Relaxed crystal structures

SrSn2P2 (P63/mmc), relaxed in r2SCAN:
{"group": "P6_3/mmc", "cell": {"a": 4.018, "c": 22.633}, "sites": [["Sr", "2a", 0, 0, 0], ["Sn", "4f", "1/3", "2/3", 0.1486], ["P", "4f", "1/3", "2/3", 0.5876]]}

In2PbP2 (P63/mmc), relaxed in r2SCAN:
{"group": "P6_3/mmc", "cell": {"a": 4.102, "c": 17.824}, "sites": [["Pb", "2a", 0, 0, 0], ["In", "4f", "1/3", "2/3", 0.1708], ["P", "4f", "1/3", "2/3", 0.6061]]}

BaZn2P2 (P63/mmc), relaxed in r2SCAN:
{"group": "P6_3/mmc", "cell": {"a": 4.074, "c": 17.84}, "sites": [["Ba", "2a", 0, 0, 0], ["Zn", "4f", "1/3", "2/3", 0.1482], ["P", "4f", "1/3", "2/3", 0.6272]]}
